Relaxed surfaces of ZrMoO4 (Cmmm)

Miller indices refer to the conventional cell with roughly a = 6.7 Å, b = 6.8 Å, c = 3.1 Å. A slab's termination, or an adsorbate's site, needn't be the most stable one. Unless it was free, the lattice is the bulk crystal's, which may come from another functional.

A (100) slab (4 Mo, 16 O and 4 Zr atoms, net moment 8 μB), relaxed in r2SCAN with the first 10 atoms held:
24
Lattice="3.2287 0 0 0 6.7105 0 0 0 27.6245" pbc="T T F"
Zr 0 0 12.127
O 1.614 1.337 12.127
Mo 1.614 3.355 12.127
O 1.614 5.374 12.127
O 0 3.355 13.382
O 0 0 14.242
Mo 1.614 0 15.498
O 1.614 2.018 15.498
Zr 0 3.355 15.498
O 1.614 4.692 15.498
O 0 0 7.561
O 1.614 2.066 8.536
O 1.614 4.645 8.536
Mo 1.614 0 8.582
Zr 0 3.355 8.861
O 0 0 9.992
O 0 3.355 10.79
O 0 0 16.835
O 0 3.355 17.632
Zr 0 0 18.763
Mo 1.614 3.355 19.042
O 1.614 1.289 19.089
O 1.614 5.421 19.089
O 0 3.355 20.063

A (010) slab (4 Mo, 16 O and 4 Zr atoms, net moment 8 μB), relaxed in r2SCAN with the first 10 atoms held:
24
Lattice="3.2287 0 0 0 6.7422 0 0 0 27.7394" pbc="T T F"
Mo 1.614 0 12.192
O 0 1.256 12.192
Zr 0 3.371 12.192
O 0 5.487 12.192
O 1.614 3.371 13.529
O 1.614 0 14.211
Zr 0 0 15.547
O 0 2.115 15.547
Mo 1.614 3.371 15.547
O 0 4.627 15.547
O 1.614 0 7.576
Zr 0 0 8.694
O 0 2.149 8.74
O 0 4.593 8.74
Mo 1.614 3.371 8.918
O 1.614 0 10.273
O 1.614 3.371 10.848
O 1.614 0 16.892
O 1.614 3.371 17.467
Mo 1.614 0 18.821
O 0 1.222 18.999
Zr 0 3.371 19.045
O 0 5.52 18.999
O 1.614 3.371 20.163

A (110) slab (3 Mo, 12 O and 3 Zr atoms, net moment 6 μB), relaxed in r2SCAN with the first 8 atoms held:
18
Lattice="3.2287 0 0 0 4.7563 0 0 0 28.7238" pbc="T T F"
O 1.614 0.943 11.711
O 0 3.257 12.256
Mo 1.614 2.367 13.142
O 0 1.477 14.028
O 1.614 3.791 14.573
Zr 0 4.734 15.52
O 1.614 0.921 16.468
O 0 3.235 17.012
O 0 2.96 7.407
Mo 1.614 2.499 8.356
O 0 1.437 9.27
O 1.614 3.793 9.805
Zr 0 0.038 10.772
Mo 1.614 2.378 17.89
O 0 1.404 18.77
O 1.614 3.618 19.388
Zr 0 0.078 20.258
O 1.614 0.627 21.268

A (310) slab (5 Mo, 20 O and 5 Zr atoms, net moment 10 μB), relaxed in r2SCAN with the first 12 atoms held:
30
Lattice="3.2287 0 0 0 10.6153 0 0 0 26.2049" pbc="T T F"
O 1.614 9.348 11.463
O 0 3.58 11.762
Zr 0 0 11.887
O 0 7.035 12.012
O 1.614 1.268 12.312
Mo 1.614 3.182 12.953
O 1.614 5.096 13.594
O 0 9.943 13.893
Zr 0 6.363 14.018
O 0 2.783 14.143
O 1.614 7.631 14.443
Mo 1.614 9.545 15.084
O 0 1.068 7.553
Mo 1.614 1.169 8.604
O 1.614 3.084 9.124
O 0 7.783 9.705
O 0 0.761 9.937
Zr 0 4.23 9.935
O 1.614 5.497 10.017
Mo 1.614 7.511 10.723
O 1.614 0.84 15.856
Zr 0 2.17 16
O 0 5.645 16.03
O 0 9.161 16.333
O 1.614 3.262 16.705
Mo 1.614 5.25 17.379
O 1.614 7.101 17.991
Zr 0 8.564 18.229
O 0 4.86 18.319
O 1.614 9.49 18.925
